Relaxed crystal structures

Ni2MnO2(BO3) (Pbam), relaxed in r2SCAN+U:
{"group": "Pbam", "cell": {"a": 9.125, "b": 12.581, "c": 2.946}, "sites": [["Ni", "2a", 0, 0, 0], ["Ni", "2d", 0, 0.5, 0.5], ["Ni", "4g", 0.004, 0.7195, 0], ["Mn", "4h", 0.2588, 0.3847, 0.5], ["B", "4h", 0.2208, 0.1388, 0.5], ["O", "4h", 0.1464, 0.044, 0.5], ["O", "4h", 0.1446, 0.2334, 0.5], ["O", "4h", 0.3731, 0.1395, 0.5], ["O", "4g", 0.1109, 0.8571, 0], ["O", "4g", 0.1179, 0.4201, 0]]}

Ni2MnO2(BO3) (P21/m), relaxed in r2SCAN+U:
{"group": "P2_1/m", "cell": {"a": 3.008, "b": 12.117, "c": 4.805, "beta": 104.24}, "sites": [["Ni", "4f", 0.2652, 0.1153, 0.514], ["Mn", "2a", 0, 0, 0], ["B", "2e", 0.9849, 0.25, 0.9801], ["O", "2e", 0.1589, 0.25, 0.267], ["O", "4f", 0.1058, 0.653, 0.1818], ["O", "4f", 0.3307, 0.535, 0.7249]]}

Ni2FeO2(BO3) (Cmcm), relaxed in r2SCAN+U:
{"group": "Cmcm", "cell": {"a": 2.989, "b": 9.306, "c": 12.176}, "sites": [["Ni", "8f", 0, 0.2575, 0.1148], ["Fe", "4a", 0, 0, 0], ["B", "4c", 0, 0.9896, 0.25], ["O", "4c", 0, 0.1345, 0.25], ["O", "8f", 0, 0.0916, 0.6535], ["O", "8f", 0, 0.3635, 0.5367]]}

Ni5GeO4(BO3)2 (P21/c), relaxed in r2SCAN+U:
{"group": "P2_1/c", "cell": {"a": 4.883, "b": 12.087, "c": 5.931, "beta": 108.02}, "sites": [["Ge", "2a", 0, 0, 0], ["Ni", "2c", 0, 0, 0.5], ["Ni", "4e", 0.5251, 0.1154, 0.1309], ["Ni", "4e", 0.5135, 0.1145, 0.6277], ["B", "4e", 0.985, 0.2502, 0.9973], ["O", "4e", 0.2746, 0.2512, 0.0685], ["O", "4e", 0.8295, 0.1496, 0.9572], ["O", "4e", 0.8155, 0.1556, 0.4568], ["O", "4e", 0.2729, 0.033, 0.2984], ["O", "4e", 0.2595, 0.0348, 0.8361]]}

Ni5SnO4(BO3)2 (P21/c), relaxed in r2SCAN+U:
{"group": "P2_1/c", "cell": {"a": 4.954, "b": 12.228, "c": 6.076, "beta": 107.89}, "sites": [["Sn", "2a", 0, 0, 0], ["Ni", "2c", 0, 0, 0.5], ["Ni", "4e", 0.5226, 0.1175, 0.1344], ["Ni", "4e", 0.5072, 0.1143, 0.6237], ["B", "4e", 0.9765, 0.2535, 0.995], ["O", "4e", 0.2629, 0.2512, 0.0661], ["O", "4e", 0.8126, 0.1564, 0.9537], ["O", "4e", 0.8134, 0.1524, 0.4549], ["O", "4e", 0.2834, 0.0346, 0.3152], ["O", "4e", 0.2785, 0.0358, 0.8253]]}

Ni5GeO4(BO3)2 (C2/c), relaxed in r2SCAN+U:
{"group": "C2/c", "cell": {"a": 5.932, "b": 18.564, "c": 12.096, "beta": 90.14}, "sites": [["Ge", "4a", 0, 0, 0], ["Ge", "4c", 0.25, 0.25, 0], ["Ni", "4b", 0, 0.5, 0], ["Ni", "4d", 0.25, 0.25, 0.5], ["Ni", "8f", 0, 0.1319, 0.1146], ["Ni", "8f", 0.25, 0.3812, 0.1158], ["Ni", "8f", 0.5003, 0.1278, 0.1157], ["Ni", "8f", 0.7518, 0.3785, 0.1147], ["B", "4e", 0, 0.9991, 0.25], ["B", "4e", 0, 0.4934, 0.25], ["B", "8f", 0.2518, 0.2462, 0.2503], ["O", "4e", 0, 0.0709, 0.25], ["O", "4e", 0, 0.5665, 0.25], ["O", "8f", 0.2491, 0.3186, 0.2513], ["O", "8f", 0.0011, 0.9578, 0.1524], ["O", "8f", 0.2515, 0.2073, 0.1497], ["O", "8f", 0.4982, 0.9535, 0.1528], ["O", "8f", 0.7464, 0.2038, 0.1557], ["O", "8f", 0.7712, 0.0682, 0.0325], ["O", "8f", 0.0202, 0.3183, 0.0322], ["O", "8f", 0.2279, 0.0651, 0.0344], ["O", "8f", 0.4793, 0.315, 0.0352]]}
